Relaxed structures from a DFT study of the reaction O-H* + O-Hf(NMe2)3* → (O)2Hf(NMe2)2* + HNMe2 (later ligand exchange; following O-H* + Hf(NMe2)4 → O-Hf(NMe2)3* + HNMe2; the grafted Hf is bonded to two O and one OH of the surface) on hydroxylated monoclinic HfO2(001), with 7.6 bridging OH per nm²

They can include metastable forms and reference structures, such as a clean host or a free molecule. Learned potentials proposed many of the starting structures, and made any amorphous part.

A slab (C6H33Hf33N3O72), relaxed in r2SCAN+rVV10 with the first 36 atoms held:
147
Lattice="10.179 0 0 0 10.3684 0 0 0 27.5" pbc="T T F"
H 3.292 1.962 6
H 8.381 1.962 6.001
H 3.289 7.146 6
H 8.379 7.145 6
O 3.831 1.323 6.473
O 8.92 1.323 6.473
O 3.829 6.508 6.472
O 8.919 6.507 6.472
H 0.565 0.193 6.641
H 5.654 0.192 6.641
H 0.564 5.377 6.64
H 5.653 5.374 6.643
O 4.339 3.886 6.775
O 9.429 3.885 6.775
O 4.34 9.069 6.774
O 9.429 9.069 6.774
O 1.188 0.791 7.1
O 6.277 0.791 7.099
O 1.187 5.975 7.099
O 6.276 5.973 7.1
Hf 2.993 4.966 7.691
Hf 8.083 4.966 7.691
Hf 2.994 10.15 7.691
Hf 8.083 10.15 7.691
Hf 5.069 2.405 7.925
Hf 10.159 2.406 7.924
Hf 5.069 7.59 7.924
Hf 10.158 7.59 7.924
O 1.733 3.438 8.218
O 6.823 3.437 8.218
O 1.733 8.621 8.218
O 6.823 8.621 8.218
O 3.591 1.225 9.029
O 8.681 1.225 9.029
O 3.591 6.409 9.028
O 8.681 6.409 9.028
O 4.036 3.888 9.315
O 9.122 3.888 9.318
O 4.033 9.071 9.308
O 9.124 9.069 9.308
O 0.818 1.64 9.829
O 5.901 1.651 9.835
O 0.815 6.822 9.832
O 5.902 6.832 9.844
Hf 2.464 2.771 10.2
Hf 7.545 2.781 10.209
Hf 2.462 7.951 10.196
Hf 7.556 7.955 10.202
Hf 4.698 0.218 10.648
Hf 9.787 0.219 10.65
Hf 4.715 5.395 10.666
Hf 9.786 5.403 10.658
O 1.297 4.26 10.944
O 1.288 9.431 10.947
O 6.392 9.448 10.932
O 6.402 4.271 10.96
O 3.129 1.325 11.589
O 8.217 1.332 11.594
O 3.134 6.513 11.6
O 8.219 6.508 11.607
O 3.623 3.837 11.879
O 8.715 3.85 11.897
O 3.615 9.029 11.864
O 8.712 9.011 11.871
O 0.356 0.905 12.518
O 5.452 0.897 12.521
O 0.368 6.091 12.533
O 5.444 6.071 12.564
Hf 2.05 4.944 12.809
Hf 2.04 10.128 12.812
Hf 7.148 10.129 12.805
Hf 7.174 4.964 12.874
Hf 4.298 2.388 13.262
Hf 9.365 2.404 13.271
Hf 4.281 7.597 13.25
Hf 9.354 7.561 13.286
O 0.875 3.489 13.604
O 5.979 3.487 13.603
O 5.94 8.693 13.599
O 0.845 8.685 13.654
O 2.727 1.258 14.146
O 7.794 1.283 14.16
O 2.694 6.465 14.177
O 7.799 6.493 14.193
O 3.181 3.934 14.447
O 3.158 9.122 14.424
O 8.256 9.134 14.414
O 8.302 3.971 14.514
O 10.118 1.682 15.203
O 5.002 1.758 15.254
O 10.095 6.917 15.314
O 4.949 6.984 15.256
Hf 1.627 2.757 15.509
Hf 6.783 2.77 15.516
Hf 1.668 7.932 15.515
Hf 6.763 7.922 15.519
Hf 3.79 5.4 15.719
Hf 3.747 0.22 15.767
Hf 8.826 0.202 15.765
Hf 8.92 5.386 16.058
O 5.579 4.441 16.232
O 0.482 9.574 16.323
O 5.548 9.583 16.324
O 0.518 4.217 16.382
H 6.211 5.114 16.606
O 2.449 1.341 16.714
O 7.487 1.274 16.703
O 7.327 6.424 16.706
H 6.182 10.197 16.749
O 2.358 6.37 16.754
H 1.098 10.176 16.783
O 7.986 9.011 16.936
O 7.908 3.782 17.043
O 2.894 8.993 16.964
O 3.037 3.898 17.066
H 3.518 3.156 17.448
H 3.444 8.413 17.498
H 8.508 8.404 17.465
H 8.285 3.077 17.575
H 0.121 7.873 17.974
H 9.874 2.362 18.065
Hf 1.456 4.934 18.185
N 9.662 5.864 18.326
H 4.232 6.647 18.467
C 9.79 7.269 18.727
H 0.791 1.178 18.769
H 8.797 7.696 18.934
C 0.273 2.129 18.964
H 7.739 5.592 19.179
N 1.218 3.187 19.259
H 8.787 4.169 19.29
C 8.77 5.254 19.334
C 3.819 6.702 19.48
N 2.608 5.928 19.595
H 0.176 7.379 19.662
H 3.66 7.767 19.723
H 2.706 1.806 19.842
H 9.745 1.956 19.791
C 2.189 2.702 20.224
H 4.604 6.337 20.161
H 9.085 5.546 20.344
H 2.939 3.464 20.437
C 2.136 5.943 20.968
H 1.235 5.331 21.078
H 1.712 2.415 21.174
H 1.893 6.963 21.306
H 2.889 5.545 21.667

A slab (C6H33Hf33N3O72), relaxed in r2SCAN+rVV10 with the first 36 atoms held:
147
Lattice="10.179 0 0 0 10.3684 0 0 0 27.5" pbc="T T F"
H 3.292 1.962 6
H 8.381 1.962 6.001
H 3.289 7.146 6
H 8.379 7.145 6
O 3.831 1.323 6.473
O 8.92 1.323 6.473
O 3.829 6.508 6.472
O 8.919 6.507 6.472
H 0.565 0.193 6.641
H 5.654 0.192 6.641
H 0.564 5.377 6.64
H 5.653 5.374 6.643
O 4.339 3.886 6.775
O 9.429 3.885 6.775
O 4.34 9.069 6.774
O 9.429 9.069 6.774
O 1.188 0.791 7.1
O 6.277 0.791 7.099
O 1.187 5.975 7.099
O 6.276 5.973 7.1
Hf 2.993 4.966 7.691
Hf 8.083 4.966 7.691
Hf 2.994 10.15 7.691
Hf 8.083 10.15 7.691
Hf 5.069 2.405 7.925
Hf 10.159 2.406 7.924
Hf 5.069 7.59 7.924
Hf 10.158 7.59 7.924
O 1.733 3.438 8.218
O 6.823 3.437 8.218
O 1.733 8.621 8.218
O 6.823 8.621 8.218
O 3.591 1.225 9.029
O 8.681 1.225 9.029
O 3.591 6.409 9.028
O 8.681 6.409 9.028
O 4.035 3.885 9.308
O 9.123 3.887 9.308
O 4.032 9.072 9.318
O 9.126 9.072 9.315
O 0.813 1.648 9.844
O 5.904 1.638 9.832
O 0.812 6.835 9.834
O 5.908 6.824 9.829
Hf 2.467 2.771 10.203
Hf 7.552 2.767 10.196
Hf 2.455 7.965 10.209
Hf 7.553 7.955 10.2
Hf 9.788 5.403 10.648
Hf 4.696 0.219 10.658
Hf 9.805 0.211 10.666
Hf 4.697 5.403 10.65
O 6.377 4.247 10.947
O 1.302 4.264 10.933
O 6.387 9.444 10.944
O 1.313 9.456 10.96
O 3.129 1.324 11.608
O 8.223 1.329 11.6
O 3.128 6.517 11.594
O 8.218 6.509 11.589
O 3.623 3.827 11.872
O 8.705 3.845 11.864
O 3.626 9.035 11.898
O 8.712 9.021 11.879
O 5.458 0.907 12.533
O 0.363 6.082 12.521
O 5.446 6.09 12.519
O 0.355 0.887 12.563
Hf 2.058 4.945 12.805
Hf 7.13 4.945 12.812
Hf 7.14 10.128 12.809
Hf 2.085 10.149 12.874
Hf 9.37 2.413 13.249
Hf 4.265 2.377 13.286
Hf 4.275 7.588 13.271
Hf 9.387 7.573 13.263
O 0.851 3.509 13.6
O 0.889 8.673 13.604
O 5.965 8.674 13.605
O 5.935 3.501 13.654
O 7.817 6.443 14.146
O 2.71 1.308 14.194
O 7.785 1.282 14.176
O 2.704 6.468 14.16
O 3.166 3.95 14.414
O 8.248 3.938 14.424
O 8.27 9.119 14.445
O 3.214 9.155 14.515
O 5.029 6.865 15.203
O 5.006 1.732 15.313
O 10.039 1.8 15.256
O 10.092 6.943 15.256
Hf 1.674 2.737 15.519
Hf 6.758 2.749 15.515
Hf 6.717 7.941 15.511
Hf 1.694 7.955 15.517
Hf 8.88 0.216 15.718
Hf 3.737 5.386 15.766
Hf 8.837 5.404 15.767
Hf 3.83 0.202 16.06
O 0.49 9.626 16.233
O 0.46 4.399 16.324
O 5.573 4.391 16.322
O 5.605 9.4 16.384
H 1.121 10.298 16.609
O 2.238 1.24 16.707
O 2.403 6.462 16.703
O 7.536 6.523 16.714
O 7.447 1.184 16.752
H 1.093 5.012 16.752
H 6.19 4.996 16.779
O 2.897 3.827 16.936
O 7.985 3.807 16.964
O 2.817 8.968 17.048
O 8.127 9.08 17.062
H 8.614 8.344 17.448
H 3.414 3.222 17.472
H 8.533 3.229 17.501
H 3.205 8.255 17.56
H 5.214 2.693 17.978
H 4.761 7.554 18.125
Hf 6.548 10.121 18.183
N 4.577 0.682 18.329
H 9.326 1.463 18.44
C 4.707 2.087 18.731
H 5.892 6.367 18.766
H 3.714 2.514 18.941
C 5.38 7.314 18.995
H 2.659 0.412 19.191
C 3.69 0.069 19.339
N 6.333 8.372 19.26
H 3.701 9.353 19.288
C 8.93 1.507 19.461
N 7.713 0.744 19.585
H 5.274 2.195 19.665
H 8.788 2.57 19.723
H 7.856 6.996 19.756
H 4.71 7.13 19.849
H 9.723 1.124 20.122
C 7.346 7.879 20.176
H 4.011 0.355 20.349
H 8.096 8.645 20.375
C 7.263 0.747 20.966
H 6.359 0.142 21.083
H 6.911 7.569 21.138
H 7.034 1.765 21.318
H 8.023 0.336 21.648

A slab (C6H33Hf33N3O72), relaxed in r2SCAN+rVV10 with the first 36 atoms held:
147
Lattice="10.179 0 0 0 10.3684 0 0 0 27.5" pbc="T T F"
H 3.292 1.962 6
H 8.381 1.962 6.001
H 3.289 7.146 6
H 8.379 7.145 6
O 3.831 1.323 6.473
O 8.92 1.323 6.473
O 3.829 6.508 6.472
O 8.919 6.507 6.472
H 0.565 0.193 6.641
H 5.654 0.192 6.641
H 0.564 5.377 6.64
H 5.653 5.374 6.643
O 4.339 3.886 6.775
O 9.429 3.885 6.775
O 4.34 9.069 6.774
O 9.429 9.069 6.774
O 1.188 0.791 7.1
O 6.277 0.791 7.099
O 1.187 5.975 7.099
O 6.276 5.973 7.1
Hf 2.993 4.966 7.691
Hf 8.083 4.966 7.691
Hf 2.994 10.15 7.691
Hf 8.083 10.15 7.691
Hf 5.069 2.405 7.925
Hf 10.159 2.406 7.924
Hf 5.069 7.59 7.924
Hf 10.158 7.59 7.924
O 1.733 3.438 8.218
O 6.823 3.437 8.218
O 1.733 8.621 8.218
O 6.823 8.621 8.218
O 3.591 1.225 9.029
O 8.681 1.225 9.029
O 3.591 6.409 9.028
O 8.681 6.409 9.028
O 4.037 3.887 9.31
O 9.12 3.888 9.32
O 4.033 9.071 9.307
O 9.125 9.071 9.307
O 0.817 1.642 9.831
O 5.9 1.651 9.835
O 0.812 6.825 9.837
O 5.906 6.83 9.837
Hf 2.464 2.772 10.2
Hf 7.546 2.778 10.209
Hf 2.462 7.953 10.196
Hf 7.557 7.956 10.202
Hf 4.695 0.218 10.65
Hf 9.789 0.219 10.651
Hf 4.715 5.396 10.658
Hf 9.784 5.401 10.662
O 1.293 4.257 10.941
O 1.292 9.441 10.941
O 6.392 9.453 10.927
O 6.402 4.266 10.96
O 3.125 1.327 11.596
O 8.216 1.328 11.596
O 3.137 6.509 11.59
O 8.213 6.509 11.62
O 3.626 3.836 11.869
O 8.712 3.843 11.904
O 3.612 9.026 11.863
O 8.714 9.01 11.863
O 0.351 0.903 12.532
O 5.452 0.905 12.521
O 0.359 6.082 12.537
O 5.457 6.08 12.542
Hf 2.05 4.936 12.811
Hf 2.042 10.127 12.812
Hf 7.157 10.15 12.789
Hf 7.168 4.959 12.864
Hf 4.266 7.573 13.244
Hf 4.293 2.398 13.265
Hf 9.375 2.405 13.295
Hf 9.369 7.568 13.286
O 0.866 3.493 13.619
O 5.978 3.49 13.611
O 0.848 8.683 13.625
O 5.935 8.707 13.582
O 2.692 6.455 14.143
O 2.708 1.272 14.16
O 7.793 1.286 14.175
O 7.798 6.483 14.238
O 3.172 3.93 14.42
O 3.164 9.123 14.427
O 8.26 9.149 14.391
O 8.296 3.986 14.512
O 4.98 6.954 15.212
O 10.089 1.727 15.264
O 4.991 1.762 15.258
O 10.081 6.935 15.31
Hf 6.723 7.991 15.442
Hf 1.676 2.738 15.524
Hf 6.775 2.753 15.526
Hf 1.681 7.946 15.537
Hf 3.73 0.22 15.775
Hf 8.821 0.18 15.794
Hf 3.75 5.395 15.75
Hf 8.86 5.431 15.986
O 0.475 4.323 16.324
O 5.557 4.397 16.275
O 0.484 9.573 16.336
O 5.543 9.604 16.301
O 2.396 1.297 16.723
O 7.47 1.264 16.718
H 6.159 5.053 16.688
O 2.467 6.51 16.681
H 6.186 10.234 16.697
O 7.28 6.483 16.768
H 1.093 10.185 16.797
H 1.062 4.839 16.903
O 7.98 8.956 16.9
O 7.933 3.804 17.023
O 2.905 3.864 16.988
O 2.918 9.044 17.002
H 3.445 3.215 17.445
H 3.501 8.384 17.389
H 8.424 3.142 17.517
H 0.86 7.407 18.295
N 9.391 6.069 18.391
Hf 7.967 7.708 18.444
H 9.343 0.346 18.541
H 1.312 5.746 18.673
H 4.361 6.546 18.678
H 5.787 5.49 18.76
C 0.543 6.512 18.829
H 9.58 4.113 19.223
H 7.925 4.735 19.17
C 5.282 6.326 19.249
C 8.965 5.019 19.331
N 6.151 7.477 19.36
C 9.543 10.31 19.538
H 4.573 8.877 19.587
N 8.874 9.047 19.713
H 0.456 10.232 19.658
H 0.537 6.755 19.9
C 5.499 8.552 20.087
H 4.953 5.974 20.238
H 6.159 9.418 20.163
H 9.186 0.692 20.261
H 9.083 5.355 20.37
H 5.223 8.24 21.106
C 8.948 8.606 21.095
H 8.436 7.644 21.228
H 9.986 8.478 21.438
H 8.463 9.322 21.776

A slab (C6H33Hf33N3O72), relaxed in r2SCAN+rVV10 with the first 36 atoms held:
147
Lattice="10.179 0 0 0 10.3684 0 0 0 27.5" pbc="T T F"
H 3.292 1.962 6
H 8.381 1.962 6.001
H 3.289 7.146 6
H 8.379 7.145 6
O 3.831 1.323 6.473
O 8.92 1.324 6.473
O 3.829 6.508 6.472
O 8.919 6.507 6.472
H 0.565 0.193 6.641
H 5.654 0.192 6.641
H 0.564 5.377 6.64
H 5.653 5.374 6.643
O 4.339 3.886 6.775
O 9.429 3.885 6.775
O 4.34 9.07 6.774
O 9.429 9.07 6.774
O 1.188 0.791 7.1
O 6.277 0.791 7.099
O 1.187 5.975 7.099
O 6.276 5.973 7.1
Hf 2.993 4.966 7.691
Hf 8.083 4.966 7.691
Hf 2.994 10.15 7.691
Hf 8.083 10.15 7.691
Hf 5.069 2.406 7.925
Hf 10.158 2.406 7.924
Hf 5.069 7.59 7.924
Hf 10.158 7.59 7.924
O 1.733 3.438 8.218
O 6.823 3.437 8.218
O 1.733 8.621 8.218
O 6.823 8.621 8.218
O 3.591 1.225 9.029
O 8.681 1.225 9.029
O 3.592 6.409 9.028
O 8.681 6.409 9.028
O 4.035 3.885 9.308
O 9.123 3.887 9.308
O 4.032 9.072 9.318
O 9.126 9.072 9.315
O 0.813 1.648 9.844
O 5.904 1.639 9.832
O 0.812 6.835 9.834
O 5.908 6.824 9.829
Hf 2.467 2.771 10.203
Hf 7.552 2.767 10.196
Hf 2.455 7.965 10.209
Hf 7.553 7.955 10.2
Hf 4.698 5.403 10.65
Hf 9.787 5.402 10.648
Hf 4.696 0.219 10.658
Hf 9.805 0.211 10.666
O 6.377 4.247 10.947
O 1.302 4.264 10.932
O 6.387 9.444 10.944
O 1.313 9.456 10.959
O 3.13 1.324 11.607
O 8.224 1.328 11.6
O 3.128 6.516 11.594
O 8.218 6.509 11.588
O 3.623 3.826 11.871
O 8.705 3.844 11.863
O 3.626 9.035 11.897
O 8.712 9.021 11.88
O 5.458 0.906 12.533
O 0.363 6.082 12.521
O 5.446 6.089 12.518
O 0.355 0.887 12.563
Hf 2.058 4.945 12.805
Hf 7.13 4.944 12.812
Hf 7.14 10.128 12.809
Hf 2.085 10.149 12.874
Hf 4.265 2.377 13.286
Hf 9.37 2.413 13.25
Hf 4.276 7.588 13.271
Hf 9.387 7.573 13.263
O 0.851 3.508 13.599
O 0.89 8.672 13.603
O 5.965 8.674 13.604
O 5.935 3.5 13.654
O 7.817 6.443 14.146
O 2.711 1.309 14.193
O 7.784 1.281 14.176
O 2.705 6.468 14.16
O 8.248 3.938 14.424
O 3.166 3.95 14.413
O 8.271 9.119 14.447
O 3.214 9.156 14.514
O 5.028 6.866 15.203
O 5.006 1.733 15.314
O 10.038 1.8 15.256
O 10.092 6.942 15.255
Hf 1.674 2.737 15.519
Hf 6.758 2.748 15.515
Hf 6.717 7.941 15.51
Hf 1.694 7.954 15.517
Hf 8.88 0.216 15.72
Hf 3.737 5.386 15.766
Hf 8.837 5.404 15.767
Hf 3.831 0.202 16.059
O 0.49 9.625 16.233
O 0.46 4.399 16.323
O 5.573 4.391 16.322
O 5.608 9.402 16.383
H 1.122 10.297 16.607
O 2.238 1.24 16.706
H 1.093 5.013 16.749
O 2.399 6.459 16.703
O 7.537 6.524 16.714
O 7.448 1.186 16.752
H 6.189 4.995 16.781
O 2.898 3.826 16.936
O 7.985 3.808 16.964
O 2.82 8.966 17.044
O 8.125 9.081 17.066
H 3.421 3.219 17.463
H 8.537 3.228 17.494
H 8.608 8.341 17.45
H 3.196 8.261 17.575
H 5.215 2.69 17.977
H 4.787 7.549 18.068
Hf 6.545 10.12 18.187
N 4.573 0.681 18.329
H 9.339 1.439 18.458
C 4.703 2.087 18.729
H 5.878 6.366 18.78
H 3.711 2.516 18.936
C 5.361 7.318 18.97
H 2.649 0.414 19.181
C 3.68 0.073 19.336
N 6.305 8.376 19.266
H 3.693 9.357 19.292
C 8.924 1.506 19.47
N 7.705 0.745 19.589
H 5.267 2.196 19.665
H 8.776 2.575 19.704
H 4.65 7.148 19.794
H 7.784 6.996 19.873
H 9.704 1.139 20.155
C 7.266 7.896 20.243
H 3.995 0.364 20.346
H 8.016 8.658 20.458
C 7.231 0.775 20.961
H 6.322 0.176 21.073
H 6.78 7.618 21.191
H 7.001 1.8 21.291
H 7.977 0.372 21.664

A slab (C6H33Hf33N3O72), relaxed in r2SCAN+rVV10 with the first 36 atoms held:
147
Lattice="10.179 0 0 0 10.3684 0 0 0 27.5" pbc="T T F"
H 3.292 1.962 6
H 8.381 1.962 6.001
H 3.289 7.146 6
H 8.379 7.145 6
O 3.831 1.323 6.473
O 8.92 1.324 6.473
O 3.829 6.508 6.472
O 8.919 6.507 6.472
H 0.565 0.193 6.641
H 5.654 0.192 6.641
H 0.564 5.377 6.64
H 5.653 5.374 6.643
O 4.339 3.886 6.775
O 9.429 3.885 6.775
O 4.34 9.07 6.774
O 9.429 9.07 6.774
O 1.188 0.791 7.1
O 6.277 0.791 7.099
O 1.187 5.975 7.099
O 6.276 5.973 7.1
Hf 2.993 4.966 7.691
Hf 8.083 4.966 7.691
Hf 2.994 10.15 7.691
Hf 8.083 10.15 7.691
Hf 5.069 2.406 7.925
Hf 10.158 2.406 7.924
Hf 5.069 7.59 7.924
Hf 10.158 7.59 7.924
O 1.733 3.438 8.218
O 6.823 3.437 8.218
O 1.733 8.621 8.218
O 6.823 8.621 8.218
O 3.591 1.225 9.029
O 8.681 1.225 9.029
O 3.592 6.409 9.028
O 8.681 6.409 9.028
O 4.035 3.885 9.308
O 9.123 3.887 9.308
O 4.033 9.072 9.318
O 9.127 9.072 9.315
O 0.813 1.648 9.844
O 5.905 1.638 9.831
O 0.812 6.835 9.833
O 5.908 6.824 9.828
Hf 2.467 2.77 10.202
Hf 7.553 2.766 10.196
Hf 2.456 7.965 10.208
Hf 7.553 7.954 10.2
Hf 4.697 5.402 10.65
Hf 9.788 5.403 10.648
Hf 4.697 0.219 10.658
Hf 9.805 0.21 10.667
O 6.377 4.247 10.947
O 1.303 4.264 10.932
O 6.387 9.444 10.944
O 1.313 9.455 10.959
O 3.13 1.324 11.608
O 8.224 1.327 11.6
O 3.128 6.516 11.594
O 8.218 6.509 11.588
O 3.624 3.827 11.872
O 8.704 3.843 11.863
O 3.627 9.035 11.898
O 8.713 9.02 11.879
O 5.459 0.907 12.532
O 0.363 6.081 12.52
O 5.447 6.09 12.518
O 0.355 0.886 12.564
Hf 2.059 4.945 12.805
Hf 7.129 4.943 12.811
Hf 7.141 10.127 12.809
Hf 2.086 10.148 12.875
Hf 9.371 2.413 13.25
Hf 4.266 2.376 13.287
Hf 4.276 7.589 13.271
Hf 9.388 7.572 13.263
O 0.851 3.508 13.599
O 0.89 8.672 13.603
O 5.965 8.675 13.605
O 5.934 3.502 13.655
O 7.817 6.441 14.146
O 2.71 1.308 14.193
O 7.785 1.281 14.175
O 2.705 6.467 14.16
O 3.166 3.949 14.414
O 8.248 3.936 14.424
O 8.271 9.118 14.445
O 3.214 9.155 14.515
O 5.029 6.865 15.203
O 5.006 1.732 15.312
O 10.039 1.8 15.256
O 10.093 6.942 15.254
Hf 1.674 2.737 15.519
Hf 6.758 2.749 15.514
Hf 6.716 7.942 15.511
Hf 1.694 7.955 15.516
Hf 8.88 0.216 15.717
Hf 3.737 5.385 15.765
Hf 8.836 5.405 15.766
Hf 3.831 0.202 16.062
O 0.49 9.626 16.231
O 0.458 4.398 16.324
O 5.572 4.389 16.323
O 5.605 9.399 16.386
H 1.122 10.298 16.607
O 2.238 1.24 16.707
O 2.403 6.463 16.704
O 7.538 6.525 16.714
O 7.449 1.186 16.752
H 1.091 5.01 16.753
H 6.188 4.992 16.783
O 2.896 3.827 16.936
O 7.983 3.81 16.964
O 2.817 8.968 17.047
O 8.128 9.083 17.064
H 8.611 8.344 17.449
H 3.408 3.223 17.478
H 8.536 3.231 17.495
H 3.201 8.251 17.557
H 5.205 2.695 17.976
H 4.756 7.562 18.135
Hf 6.55 10.123 18.185
N 4.576 0.681 18.327
H 9.324 1.475 18.446
C 4.702 2.087 18.731
H 5.892 6.371 18.76
H 3.708 2.509 18.946
C 5.381 7.317 18.998
H 2.659 0.402 19.192
C 3.692 0.065 19.339
N 6.336 8.374 19.262
H 3.709 9.349 19.29
C 8.923 1.52 19.465
N 7.711 0.749 19.587
H 5.273 2.195 19.663
H 8.774 2.583 19.722
H 7.862 7 19.752
H 4.719 7.128 19.857
H 9.716 1.144 20.131
C 7.352 7.881 20.174
H 4.013 0.354 20.348
H 8.101 8.647 20.373
C 7.26 0.748 20.967
H 6.36 0.136 21.084
H 6.92 7.568 21.137
H 7.024 1.764 21.32
H 8.023 0.342 21.65

A slab (C4H26Hf33N2O72), relaxed in r2SCAN+rVV10 with the first 36 atoms held:
137
Lattice="10.179 0 0 0 10.3684 0 0 0 27.5" pbc="T T F"
H 3.292 1.962 6
H 8.381 1.962 6.001
H 3.289 7.146 6
H 8.379 7.145 6
O 3.831 1.323 6.473
O 8.92 1.324 6.473
O 3.829 6.508 6.472
O 8.919 6.507 6.472
H 0.565 0.193 6.641
H 5.654 0.192 6.641
H 0.564 5.377 6.64
H 5.653 5.374 6.643
O 4.339 3.886 6.775
O 9.429 3.885 6.775
O 4.34 9.07 6.774
O 9.429 9.07 6.774
O 1.188 0.791 7.1
O 6.277 0.791 7.099
O 1.187 5.975 7.099
O 6.276 5.973 7.1
Hf 2.993 4.966 7.691
Hf 8.083 4.966 7.691
Hf 2.994 10.15 7.691
Hf 8.083 10.15 7.691
Hf 5.069 2.406 7.925
Hf 10.158 2.406 7.924
Hf 5.069 7.59 7.924
Hf 10.158 7.59 7.924
O 1.733 3.438 8.218
O 6.823 3.437 8.218
O 1.733 8.621 8.218
O 6.823 8.621 8.218
O 3.591 1.225 9.029
O 8.681 1.225 9.029
O 3.592 6.409 9.028
O 8.681 6.409 9.028
O 4.036 3.886 9.308
O 9.121 3.884 9.307
O 4.032 9.071 9.318
O 9.128 9.075 9.307
O 5.907 1.634 9.83
O 0.811 1.653 9.85
O 0.808 6.84 9.84
O 5.91 6.82 9.822
Hf 2.47 2.769 10.202
Hf 7.55 2.767 10.199
Hf 2.456 7.964 10.212
Hf 7.554 7.956 10.193
Hf 4.696 5.408 10.649
Hf 9.791 5.394 10.644
Hf 4.692 0.219 10.66
Hf 9.805 0.21 10.667
O 6.373 4.246 10.95
O 1.311 4.266 10.924
O 6.374 9.433 10.951
O 1.317 9.465 10.953
O 3.122 1.324 11.618
O 8.221 1.327 11.611
O 3.126 6.513 11.593
O 8.219 6.504 11.582
O 8.708 9.013 11.845
O 3.629 3.823 11.873
O 8.701 3.838 11.865
O 3.627 9.039 11.899
O 5.463 0.926 12.521
O 0.356 6.054 12.522
O 5.458 6.116 12.505
O 0.34 0.868 12.585
Hf 2.061 4.941 12.8
Hf 7.135 4.962 12.801
Hf 7.142 10.135 12.799
Hf 2.082 10.138 12.875
Hf 9.39 7.571 13.237
Hf 4.265 2.373 13.29
Hf 9.355 2.402 13.269
Hf 4.287 7.599 13.289
O 0.853 3.488 13.585
O 0.91 8.632 13.566
O 5.921 3.523 13.66
O 5.947 8.731 13.651
O 7.811 6.469 14.139
O 2.72 1.301 14.218
O 7.75 1.274 14.215
O 2.703 6.461 14.153
O 3.165 3.938 14.415
O 8.24 3.964 14.415
O 8.31 9.12 14.366
O 3.194 9.151 14.516
O 5.022 6.874 15.185
O 5.041 1.699 15.328
O 9.992 1.836 15.271
O 10.083 6.948 15.25
Hf 1.633 2.744 15.505
Hf 6.741 2.819 15.504
Hf 1.685 7.939 15.512
Hf 6.752 7.961 15.529
Hf 8.877 0.146 15.711
Hf 3.755 5.388 15.738
Hf 8.815 5.433 15.77
Hf 3.745 0.232 16.058
O 0.497 9.648 16.136
O 0.451 4.419 16.329
O 5.599 4.436 16.314
O 5.435 9.274 16.492
H 1.116 10.363 16.504
H 1.103 5.084 16.645
O 2.121 1.209 16.7
H 6.225 5.117 16.668
O 2.416 6.44 16.701
O 7.413 6.447 16.69
O 7.51 1.33 16.86
O 2.945 3.765 16.862
O 7.943 9.126 16.888
O 8.02 3.836 16.964
O 2.749 8.97 17.061
H 8.661 3.209 17.308
H 3.302 8.281 17.439
H 2.783 3.718 17.805
H 4.961 2.811 17.918
Hf 6.577 10.27 17.864
N 4.568 0.742 18.194
C 4.636 2.115 18.689
H 3.648 2.443 19.046
H 4.119 9.239 19.123
H 2.85 0.086 19.267
C 3.937 10.308 19.259
H 6.52 7.875 19.403
H 5.314 2.197 19.555
N 7.106 9.863 19.782
H 4.349 0.215 20.236
C 6.95 8.488 20.207
H 7.871 1.346 20.402
H 7.917 8.028 20.457
C 7.767 0.319 20.765
H 8.775 10.315 21.001
H 6.292 8.395 21.084
H 7.204 0.361 21.709
